Relaxed structures from a DFT study of H on O's site in a stack of orthorhombic Hf0.5Zr0.5O2 between W(001) electrodes

They can include metastable forms and reference structures, such as a clean host or a free molecule. Learned potentials proposed many of the starting structures, and made any amorphous part.

A periodic cell (HHf30O119W78Zr30), relaxed in r2SCAN:
258
Lattice="11.3919 0 0 0.3881 11.6729 0 0.2704 -0.4301 26.0584" pbc="T T T"
W 10.194 6.917 0.038
W 10.862 2.385 0.086
W 3.957 3.283 0.105
W 8.284 4.197 0.067
W 9.474 11.424 0.06
W 8.675 1.983 1.439
W 10.544 4.677 1.434
W 9.802 9.14 1.445
W 2.8 10.017 1.439
W 7.239 10.937 1.436
W 11.265 0.168 1.464
W 1.706 2.879 1.474
W 6.139 3.77 1.475
W 3.589 5.522 1.516
W 7.978 6.476 1.463
W 0.986 7.378 1.469
W 5.426 8.291 1.512
W 4.231 1.087 1.553
W 2.073 0.621 3.109
W 6.479 1.527 3.075
W 10.895 2.432 3.1
W 3.912 3.323 3.148
W 8.332 4.226 3.122
W 1.335 5.1 3.069
W 5.78 6.017 3.092
W 10.168 6.914 3.104
W 3.2 7.786 3.069
W 7.61 8.702 3.095
W 0.63 9.593 3.106
W 5.017 10.486 3.065
W 9.454 11.384 3.09
W 7.239 10.952 4.547
W 11.28 0.176 4.613
W 4.281 1.069 4.624
W 8.694 1.984 4.598
W 1.722 2.867 4.619
W 6.127 3.777 4.629
W 10.511 4.679 4.608
W 0.981 7.351 4.626
W 9.83 9.147 4.646
W 2.829 10.044 4.603
W 3.546 5.558 4.651
W 7.968 6.477 4.657
W 5.397 8.237 4.652
W 6.524 1.569 6.234
W 10.886 2.439 6.212
W 1.29 5.051 6.211
W 5.759 5.958 6.229
W 3.166 7.788 6.209
W 7.625 8.758 6.241
W 0.677 9.617 6.244
W 5.016 10.452 6.193
W 9.456 11.374 6.188
W 2.082 0.603 6.283
W 3.923 3.348 6.293
W 8.3 4.228 6.292
W 10.154 6.897 6.288
W 7.213 11.006 7.476
W 4.342 1.119 7.61
W 11.155 0.145 7.684
W 8.865 1.946 7.705
W 1.7 2.858 7.667
W 10.43 4.679 7.697
W 0.978 7.325 7.685
W 2.937 9.982 7.71
W 6.116 3.818 7.787
W 3.44 5.594 7.829
W 7.883 6.769 7.845
W 5.369 7.925 7.808
W 10.114 9.139 7.896
O 9.874 0.964 9.323
O 1.913 6.179 9.265
O 4.404 6.87 9.296
O 7.068 11.014 9.39
O 4.408 1.014 9.611
O 0.883 2.445 9.63
H 6.038 3.44 9.592
Hf 2.358 0.736 9.739
O 10.956 4.779 9.722
O 3.174 10.348 9.673
O 9.657 9.732 9.795
Hf 7.723 9.145 9.956
Hf 6.383 1.216 10.172
Hf 9.079 5.886 10.166
Hf 10.273 2.806 10.277
Hf 1.736 4.298 10.275
Hf 5.58 5.391 10.272
Hf 4.257 8.795 10.386
Hf 0.896 7.489 10.547
Hf 11.023 11.118 10.537
O 3.548 4.671 11.23
O 6.053 9.189 11.267
O 1.129 -0.074 11.377
O 2.617 2.137 11.416
O 7.877 2.194 11.376
O 10.464 6.898 11.373
O 11.787 9.257 11.411
O 9.368 4.276 11.544
O 7.41 5.908 11.526
O 2.645 8.116 11.557
O 7.488 11.407 11.617
O 4.945 6.933 11.661
O 10.408 1.345 11.801
O 0.46 3.552 11.908
O 1.379 5.911 11.858
O 8.312 8.422 11.876
O 5.244 1.34 12.048
O 5.789 4.053 11.974
O 3.952 10.379 12.09
O 9.986 10.691 12.307
Zr 4.137 2.942 12.602
Zr 0.966 1.673 12.686
Zr 7.66 3.928 12.693
Zr 3.305 6.292 12.736
Zr 6.595 7.577 12.745
Zr 2.083 9.96 12.714
Zr 5.784 11.018 12.736
Zr 8.507 0.674 12.762
Zr 10.985 5.206 12.826
Zr 10.113 8.705 12.761
O 1.069 -0.058 13.95
O 3.462 4.604 13.934
O 5.952 9.26 13.948
O 2.627 2.104 13.982
O 7.961 2.325 14.025
O 9.473 4.465 14.047
O 10.41 6.953 13.951
O 0.559 9.1 14.009
O 7.092 -0.209 14.11
O 5.011 6.765 14.106
O 2.557 7.313 14.409
O 11.555 2.627 14.465
O 5.29 2.931 14.527
O 7.038 5.009 14.452
O 0.809 5.248 14.533
O 7.749 7.577 14.496
O 4.639 0.239 14.567
O 9.759 0.61 14.583
O 9.51 9.54 14.625
O 3.188 9.887 14.591
Hf 11.199 10.691 15.245
Hf 2.746 0.223 15.295
Hf 6.31 1.363 15.317
Hf 9.686 2.576 15.303
Hf 1.882 3.641 15.277
Hf 5.159 4.908 15.286
Hf 8.742 6.003 15.298
Hf 0.679 7.285 15.282
Hf 4.273 8.336 15.316
Hf 7.588 9.61 15.3
O 0.929 -0.259 16.532
O 2.477 1.91 16.529
O 3.387 4.41 16.515
O 10.308 6.739 16.457
O 5.805 9.084 16.527
O 7.856 2.091 16.572
O 9.368 4.262 16.561
O 4.907 6.585 16.637
O 11.837 8.925 16.622
O 7.321 11.251 16.583
O 0.715 3.658 17.013
O 1.354 6.325 17.043
O 8.228 8.638 17.042
O 10.067 10.694 16.985
O 5.183 1.353 17.067
O 10.314 1.669 17.056
O 5.838 3.988 17.067
O 7.628 6.012 17.077
O 3.129 8.345 17.053
O 3.739 10.983 17.089
Zr 11.003 5.188 17.75
Zr 8.624 0.525 17.814
Zr 0.811 1.592 17.84
Zr 10.084 8.704 17.819
Zr 5.627 11.01 17.836
Zr 4.111 2.889 17.865
Zr 7.7 3.968 17.866
Zr 3.201 6.348 17.881
Zr 6.529 7.556 17.86
Zr 2.041 9.881 17.889
O 10.421 6.972 18.953
O 7.048 -0.15 19.09
O 1.172 -0.042 19.112
O 2.569 2.204 19.091
O 9.529 4.464 19.12
O 3.55 4.669 19.087
O 5.946 9.347 19.106
O 7.989 2.319 19.176
O 5.081 6.878 19.265
O 0.564 9.167 19.352
O 9.455 9.789 19.44
O 9.795 0.607 19.506
O 0.86 5.264 19.52
O 4.657 0.333 19.601
O 11.515 2.617 19.562
O 7.063 4.98 19.643
O 7.838 7.672 19.563
O 3.343 9.843 19.61
O 5.287 2.916 19.67
O 2.644 7.312 19.654
Hf 0.668 7.22 20.228
Hf 7.601 9.682 20.243
Hf 1.787 3.646 20.349
Hf 8.839 6.086 20.313
Hf 2.824 0.064 20.441
Hf 6.442 1.349 20.419
Hf 9.657 2.562 20.41
Hf 5.147 5.017 20.364
Hf 4.35 8.371 20.613
Hf 11.12 10.755 20.567
O 10.411 6.701 21.427
O 2.533 1.831 21.636
O 3.282 4.445 21.639
O 7.551 11.197 21.593
O 9.458 4.325 21.727
O 6.183 8.933 21.714
O 1.467 11.22 21.683
O 7.939 2.209 21.776
O 10.298 1.042 21.877
O 4.854 6.525 21.885
O 10.416 9.567 21.931
O 0.566 3.432 22.024
O 5.79 3.908 22.015
O 7.675 6.261 22.016
O 1.32 6.442 21.989
O 5.259 1.198 22.105
O 4.105 10.792 22.096
O 3.112 8.29 22.271
Zr 4.158 2.794 22.542
Zr 7.605 4.306 22.728
Zr 0.785 1.35 22.755
Zr 11.181 5.319 22.778
Zr 3.058 6.304 23.034
Zr 6.027 10.969 22.975
Zr 6.415 7.418 23.34
Zr 8.883 1.227 23.509
Zr 2.859 9.883 23.626
Zr 10.202 8.931 23.93
O 6.95 0.649 24.036
O 1.521 5.049 24
O 8.049 8.463 23.98
O 0.933 9.219 24.028
O 1.934 0.292 24.104
O 6.59 5.436 24.139
O 10.37 6.633 24.107
O 5.201 9.382 24.115
O 9.77 11.006 24.107
O 10.856 1.893 24.214
O 8.494 3.254 24.217
O 3.834 3.293 24.342
W 6.459 0.789 25.925
W 1.763 5.017 25.912
W 5.166 10.202 25.934
W 2.435 0.088 26.04
W 5.99 5.817 25.966
W 3.63 7.114 25.984
W 7.831 8.25 26.036
W 0.923 9.182 26.046

A periodic cell (HHf30O119W78Zr30), relaxed in r2SCAN:
258
Lattice="11.3919 0 0 0.3881 11.6729 0 0.2704 -0.4301 26.0584" pbc="T T T"
W 10.184 6.921 0.04
W 10.858 2.389 0.09
W 3.946 3.287 0.102
W 8.276 4.205 0.067
W 9.462 11.426 0.065
W 8.665 1.991 1.443
W 10.539 4.685 1.43
W 9.79 9.15 1.448
W 2.787 10.023 1.444
W 7.226 10.94 1.44
W 11.25 0.176 1.47
W 1.694 2.888 1.48
W 6.131 3.773 1.477
W 3.583 5.527 1.519
W 7.97 6.483 1.464
W 0.976 7.389 1.469
W 5.416 8.297 1.51
W 4.218 1.093 1.553
W 2.054 0.631 3.11
W 6.467 1.528 3.062
W 10.882 2.438 3.109
W 3.903 3.328 3.147
W 8.327 4.233 3.117
W 1.329 5.109 3.07
W 5.771 6.025 3.097
W 10.162 6.928 3.104
W 3.191 7.793 3.074
W 7.598 8.709 3.102
W 0.613 9.605 3.114
W 5.001 10.491 3.06
W 9.44 11.389 3.1
W 11.257 0.195 4.634
W 4.253 1.072 4.613
W 8.678 1.983 4.603
W 1.708 2.876 4.629
W 6.115 3.781 4.631
W 10.516 4.689 4.6
W 0.971 7.369 4.627
W 2.809 10.056 4.606
W 7.219 10.941 4.555
W 3.544 5.565 4.653
W 7.958 6.491 4.656
W 5.389 8.243 4.651
W 9.812 9.155 4.654
W 6.483 1.53 6.174
W 10.864 2.463 6.246
W 1.294 5.072 6.21
W 3.159 7.803 6.207
W 4.991 10.469 6.184
W 9.42 11.379 6.204
W 2.063 0.619 6.29
W 3.919 3.356 6.28
W 8.329 4.246 6.251
W 5.759 5.964 6.262
W 10.152 6.916 6.281
W 7.607 8.75 6.282
W 0.656 9.642 6.258
W 7.163 11.003 7.507
W 4.345 1.146 7.609
W 11.068 0.216 7.699
W 1.694 2.866 7.657
W 6.286 3.749 7.723
W 10.471 4.728 7.679
W 0.97 7.349 7.673
W 2.926 10 7.711
W 8.687 1.956 7.782
W 3.454 5.59 7.814
W 5.338 8.028 7.772
W 7.88 6.643 7.87
W 10.07 9.154 7.889
H 7.359 2.744 9.01
O 9.837 0.949 9.342
O 1.916 6.214 9.26
O 4.414 6.895 9.267
O 6.942 10.94 9.429
O 4.425 1.112 9.606
O 0.948 2.459 9.638
O 10.982 4.783 9.726
O 3.189 10.36 9.674
Hf 2.388 0.731 9.77
O 9.624 9.735 9.799
Hf 5.834 5.612 10.041
Hf 7.697 9.104 9.968
Hf 9.124 5.856 10.182
Hf 6.394 1.123 10.268
Hf 10.334 2.781 10.266
Hf 1.718 4.361 10.255
Hf 4.258 8.793 10.387
Hf 0.886 7.509 10.545
Hf 11.015 11.102 10.557
O 6.039 9.134 11.306
O 1.12 -0.112 11.373
O 7.892 2.106 11.396
O 3.381 4.566 11.398
O 10.455 6.908 11.378
O 11.776 9.251 11.421
O 2.656 1.975 11.485
O 9.362 4.206 11.51
O 2.652 8.114 11.549
O 5.823 3.953 11.646
O 7.48 5.909 11.589
O 4.965 6.842 11.636
O 7.503 11.334 11.64
O 10.431 1.332 11.794
O 0.491 3.54 11.895
O 1.345 5.956 11.857
O 8.302 8.43 11.902
O 5.261 1.279 12.065
O 3.953 10.37 12.092
O 10.007 10.682 12.327
Zr 4.154 2.944 12.567
Zr 7.597 3.899 12.615
Zr 0.983 1.649 12.701
Zr 3.306 6.253 12.717
Zr 2.085 9.943 12.72
Zr 8.52 0.649 12.791
Zr 10.993 5.174 12.835
Zr 6.588 7.526 12.767
Zr 10.098 8.684 12.772
Zr 5.781 10.971 12.769
O 1.079 -0.066 13.957
O 2.642 2.115 14.005
O 7.978 2.326 14.013
O 9.477 4.453 14.037
O 3.514 4.601 13.971
O 10.417 6.935 13.951
O 0.561 9.092 14.015
O 5.953 9.241 13.979
O 7.097 -0.214 14.128
O 5.002 6.775 14.104
O 5.356 2.939 14.427
O 7.017 5.03 14.358
O 2.556 7.306 14.406
O 11.561 2.628 14.461
O 0.829 5.236 14.517
O 7.758 7.573 14.514
O 4.644 0.23 14.581
O 9.772 0.603 14.59
O 9.512 9.531 14.638
O 3.191 9.885 14.595
Hf 2.752 0.223 15.304
Hf 6.316 1.367 15.306
Hf 9.688 2.578 15.29
Hf 1.897 3.634 15.283
Hf 5.175 4.91 15.282
Hf 8.747 5.984 15.277
Hf 0.687 7.276 15.275
Hf 4.266 8.33 15.318
Hf 7.591 9.596 15.316
Hf 11.206 10.678 15.251
O 10.303 6.725 16.45
O 0.931 -0.267 16.537
O 2.472 1.9 16.544
O 3.397 4.391 16.527
O 5.802 9.073 16.542
O 7.859 2.081 16.564
O 9.363 4.253 16.554
O 4.903 6.573 16.635
O 11.839 8.913 16.623
O 7.325 11.243 16.591
O 5.176 1.35 17.047
O 0.713 3.651 17.012
O 5.848 3.955 17.034
O 7.606 5.994 17.042
O 1.354 6.31 17.035
O 10.071 10.686 16.99
O 10.312 1.665 17.056
O 3.126 8.335 17.059
O 8.227 8.629 17.058
O 3.74 10.974 17.094
Zr 11.001 5.181 17.744
Zr 8.624 0.52 17.81
Zr 0.801 1.587 17.842
Zr 10.086 8.697 17.821
Zr 5.63 11.003 17.834
Zr 4.111 2.875 17.873
Zr 7.699 3.958 17.859
Zr 3.198 6.339 17.88
Zr 6.529 7.543 17.86
Zr 2.042 9.875 17.892
O 10.419 6.963 18.95
O 7.048 -0.156 19.092
O 1.166 -0.047 19.116
O 2.568 2.196 19.102
O 9.525 4.458 19.116
O 3.552 4.663 19.091
O 5.941 9.343 19.112
O 7.987 2.312 19.172
O 5.077 6.874 19.265
O 0.561 9.16 19.354
O 9.454 9.779 19.444
O 9.792 0.601 19.507
O 0.86 5.258 19.516
O 4.654 0.336 19.593
O 11.513 2.613 19.567
O 7.056 4.982 19.623
O 7.835 7.662 19.564
O 3.338 9.843 19.614
O 5.295 2.915 19.664
O 2.642 7.307 19.652
Hf 0.666 7.213 20.225
Hf 7.599 9.676 20.244
Hf 8.837 6.079 20.311
Hf 2.82 0.069 20.436
Hf 6.441 1.343 20.419
Hf 9.652 2.556 20.408
Hf 1.784 3.644 20.352
Hf 5.146 5.016 20.364
Hf 4.348 8.37 20.609
Hf 11.117 10.749 20.569
O 10.407 6.699 21.424
O 2.529 1.83 21.642
O 3.28 4.441 21.642
O 7.545 11.194 21.592
O 9.452 4.323 21.725
O 6.179 8.929 21.717
O 1.465 11.216 21.687
O 7.936 2.207 21.776
O 10.292 1.04 21.879
O 4.849 6.523 21.886
O 10.409 9.567 21.936
O 0.561 3.432 22.028
O 5.788 3.904 22.013
O 7.666 6.255 22.011
O 1.316 6.436 21.986
O 5.255 1.198 22.102
O 4.101 10.795 22.092
O 3.105 8.289 22.268
Zr 4.154 2.792 22.548
Zr 7.6 4.304 22.73
Zr 0.778 1.351 22.755
Zr 11.174 5.319 22.778
Zr 3.053 6.303 23.032
Zr 6.02 10.968 22.974
Zr 6.409 7.417 23.34
Zr 8.877 1.226 23.511
Zr 2.846 9.889 23.611
Zr 10.193 8.932 23.936
O 6.943 0.65 24.035
O 1.512 5.054 24.004
O 8.039 8.464 23.98
O 0.924 9.223 24.029
O 1.927 0.296 24.103
O 6.588 5.436 24.141
O 10.362 6.634 24.108
O 5.185 9.384 24.113
O 9.761 11.007 24.112
O 10.851 1.889 24.218
O 8.49 3.254 24.219
O 3.824 3.312 24.342
W 6.443 0.79 25.921
W 1.757 5.024 25.913
W 5.146 10.208 25.927
W 2.429 0.085 26.036
W 5.984 5.82 25.969
W 3.623 7.116 25.984
W 7.82 8.257 26.038
W 0.914 9.193 26.048

A periodic cell (HHf30O119W78Zr30), relaxed in r2SCAN:
258
Lattice="11.3919 0 0 0.3881 11.6729 0 0.2704 -0.4301 26.0584" pbc="T T T"
W 10.206 6.912 0.044
W 10.88 2.38 0.088
W 3.986 3.283 0.089
W 8.307 4.205 0.062
W 9.48 11.424 0.069
W 8.69 1.987 1.437
W 10.562 4.683 1.433
W 9.817 9.145 1.444
W 7.25 10.944 1.446
W 11.274 0.168 1.466
W 1.721 2.885 1.469
W 6.16 3.772 1.476
W 3.603 5.529 1.514
W 7.993 6.488 1.46
W 1.003 7.387 1.472
W 5.441 8.3 1.514
W 2.815 10.02 1.459
W 4.243 1.091 1.568
W 2.084 0.625 3.11
W 6.494 1.522 3.068
W 10.914 2.438 3.098
W 3.929 3.33 3.134
W 8.353 4.233 3.107
W 1.357 5.111 3.073
W 5.801 6.027 3.08
W 10.185 6.927 3.108
W 3.217 7.797 3.081
W 7.626 8.715 3.106
W 0.638 9.598 3.123
W 5.032 10.495 3.074
W 9.465 11.388 3.105
W 11.29 0.181 4.62
W 4.293 1.072 4.63
W 8.712 1.982 4.588
W 1.735 2.87 4.612
W 6.141 3.771 4.625
W 10.54 4.697 4.604
W 3.564 5.575 4.64
W 0.99 7.362 4.634
W 2.843 10.051 4.616
W 7.251 10.946 4.58
W 7.986 6.488 4.651
W 5.425 8.258 4.659
W 9.832 9.15 4.653
W 6.531 1.56 6.215
W 10.908 2.453 6.213
W 8.365 4.231 6.228
W 1.327 5.07 6.22
W 5.767 5.975 6.193
W 3.193 7.813 6.214
W 5.039 10.491 6.208
W 9.454 11.378 6.216
W 2.095 0.617 6.285
W 3.922 3.349 6.251
W 10.18 6.924 6.32
W 7.651 8.742 6.288
W 0.673 9.621 6.279
W 4.368 1.219 7.631
W 7.211 10.997 7.56
W 11.188 0.171 7.69
W 8.838 2.012 7.726
W 1.69 2.863 7.653
W 10.457 4.661 7.69
W 1.045 7.313 7.667
W 2.954 10.012 7.712
W 6.295 3.743 7.778
W 3.493 5.583 7.815
W 7.708 6.449 7.806
W 5.441 8.025 7.82
W 10 9.32 7.842
H 4.769 4.365 8.819
O 9.912 1 9.291
O 1.948 6.212 9.278
O 4.463 6.915 9.265
O 6.83 -0.139 9.479
O 4.347 1.211 9.622
O 0.946 2.481 9.645
O 10.96 4.802 9.726
O 3.21 10.372 9.669
Hf 2.351 0.735 9.77
O 9.652 9.73 9.822
Hf 6.279 1.776 10.101
Hf 5.823 5.542 10.078
Hf 9.084 5.861 10.172
Hf 7.644 9.645 10.174
Hf 10.312 2.796 10.283
Hf 1.717 4.359 10.27
Hf 4.23 8.782 10.386
Hf 0.873 7.495 10.541
Hf 11.033 11.124 10.529
O 5.958 9.178 11.332
O 1.111 -0.11 11.376
O 7.919 2.067 11.388
O 3.401 4.541 11.403
O 10.432 6.916 11.354
O 11.792 9.244 11.396
O 2.626 1.958 11.518
O 5.85 3.791 11.545
O 9.341 4.235 11.512
O 7.44 5.883 11.573
O 4.968 6.817 11.643
O 2.644 8.094 11.552
O 10.421 1.333 11.786
O 7.582 11.018 11.789
O 0.469 3.542 11.9
O 1.336 5.94 11.857
O 8.28 8.434 11.907
O 5.303 1.29 12.07
O 3.906 10.39 12.11
O 10.096 10.693 12.351
Zr 4.125 2.896 12.604
Zr 7.607 3.872 12.63
Zr 0.946 1.642 12.713
Zr 3.3 6.249 12.727
Zr 10.087 8.688 12.749
Zr 2.06 9.941 12.722
Zr 8.488 0.588 12.789
Zr 10.976 5.18 12.834
Zr 6.58 7.558 12.756
Zr 5.75 11.01 12.752
O 10.396 6.935 13.938
O 1.054 -0.073 13.964
O 2.617 2.114 14.024
O 7.964 2.315 14.003
O 9.454 4.446 14.028
O 3.499 4.597 13.976
O 0.539 9.078 14.017
O 5.932 9.252 13.981
O 4.988 6.777 14.106
O 7.056 -0.169 14.166
O 6.995 5.013 14.338
O 5.333 2.944 14.435
O 2.541 7.297 14.406
O 11.54 2.624 14.473
O 0.804 5.232 14.519
O 7.727 7.565 14.514
O 4.611 0.246 14.589
O 9.748 0.598 14.584
O 9.478 9.54 14.617
O 3.164 9.879 14.612
Hf 11.181 10.669 15.242
Hf 2.728 0.215 15.313
Hf 6.289 1.379 15.323
Hf 9.665 2.567 15.287
Hf 1.875 3.634 15.294
Hf 5.157 4.915 15.287
Hf 8.725 5.983 15.271
Hf 0.668 7.275 15.271
Hf 4.253 8.333 15.317
Hf 7.564 9.605 15.309
O 10.283 6.72 16.441
O 0.905 -0.274 16.544
O 9.347 4.25 16.548
O 3.382 4.391 16.531
O 5.783 9.072 16.547
O 2.453 1.897 16.554
O 7.845 2.079 16.567
O 4.887 6.572 16.639
O 11.817 8.907 16.623
O 7.306 11.237 16.607
O 0.699 3.647 17.023
O 5.835 3.948 17.031
O 7.586 5.988 17.032
O 1.339 6.308 17.034
O 8.21 8.625 17.049
O 10.048 10.68 16.983
O 5.159 1.345 17.068
O 10.296 1.66 17.055
O 3.109 8.331 17.062
O 3.72 10.975 17.106
Zr 10.985 5.18 17.74
Zr 8.608 0.513 17.811
Zr 0.782 1.581 17.849
Zr 10.065 8.693 17.819
Zr 5.613 10.999 17.844
Zr 4.094 2.874 17.879
Zr 7.687 3.954 17.858
Zr 3.182 6.338 17.882
Zr 6.517 7.542 17.858
Zr 2.025 9.869 17.892
O 10.411 6.959 18.946
O 7.038 -0.159 19.1
O 1.147 -0.053 19.127
O 2.558 2.185 19.11
O 9.515 4.454 19.111
O 3.54 4.66 19.095
O 5.933 9.337 19.118
O 7.976 2.308 19.173
O 5.069 6.87 19.267
O 0.554 9.155 19.356
O 9.449 9.778 19.447
O 9.786 0.597 19.504
O 0.852 5.254 19.514
O 4.649 0.332 19.608
O 11.506 2.609 19.577
O 7.05 4.98 19.623
O 7.833 7.66 19.557
O 3.33 9.841 19.615
O 5.286 2.914 19.665
O 2.635 7.305 19.655
Hf 0.66 7.208 20.223
Hf 7.593 9.674 20.246
Hf 8.832 6.076 20.308
Hf 2.812 0.067 20.436
Hf 6.432 1.344 20.422
Hf 9.642 2.55 20.407
Hf 1.781 3.642 20.355
Hf 5.139 5.012 20.367
Hf 4.343 8.368 20.609
Hf 11.117 10.75 20.565
O 10.403 6.697 21.424
O 2.533 1.828 21.649
O 3.281 4.437 21.644
O 7.544 11.19 21.596
O 9.453 4.319 21.721
O 6.179 8.925 21.719
O 1.467 11.207 21.698
O 7.936 2.203 21.779
O 10.294 1.037 21.877
O 4.849 6.52 21.89
O 10.411 9.565 21.938
O 0.568 3.432 22.037
O 5.788 3.899 22.014
O 7.667 6.252 22.009
O 1.317 6.431 21.983
O 5.258 1.201 22.115
O 4.105 10.792 22.089
O 3.105 8.286 22.272
Zr 4.154 2.794 22.563
Zr 7.602 4.3 22.729
Zr 0.782 1.348 22.756
Zr 11.177 5.317 22.778
Zr 3.054 6.301 23.036
Zr 6.021 10.969 22.975
Zr 6.416 7.417 23.339
Zr 8.884 1.222 23.512
Zr 2.844 9.896 23.604
Zr 10.2 8.93 23.929
O 6.954 0.643 24.037
O 1.514 5.06 24.008
O 8.049 8.462 23.98
O 0.926 9.227 24.03
O 1.945 0.307 24.103
O 6.596 5.435 24.139
O 10.378 6.638 24.112
O 5.196 9.384 24.119
O 9.775 11.003 24.116
O 10.858 1.882 24.218
O 8.505 3.255 24.215
O 3.835 3.365 24.349
W 6.447 0.8 25.92
W 1.767 5.016 25.918
W 5.161 10.211 25.929
W 2.458 0.073 26.034
W 5.997 5.823 25.966
W 3.637 7.121 25.99
W 7.838 8.268 26.044
W 0.954 9.196 26.05
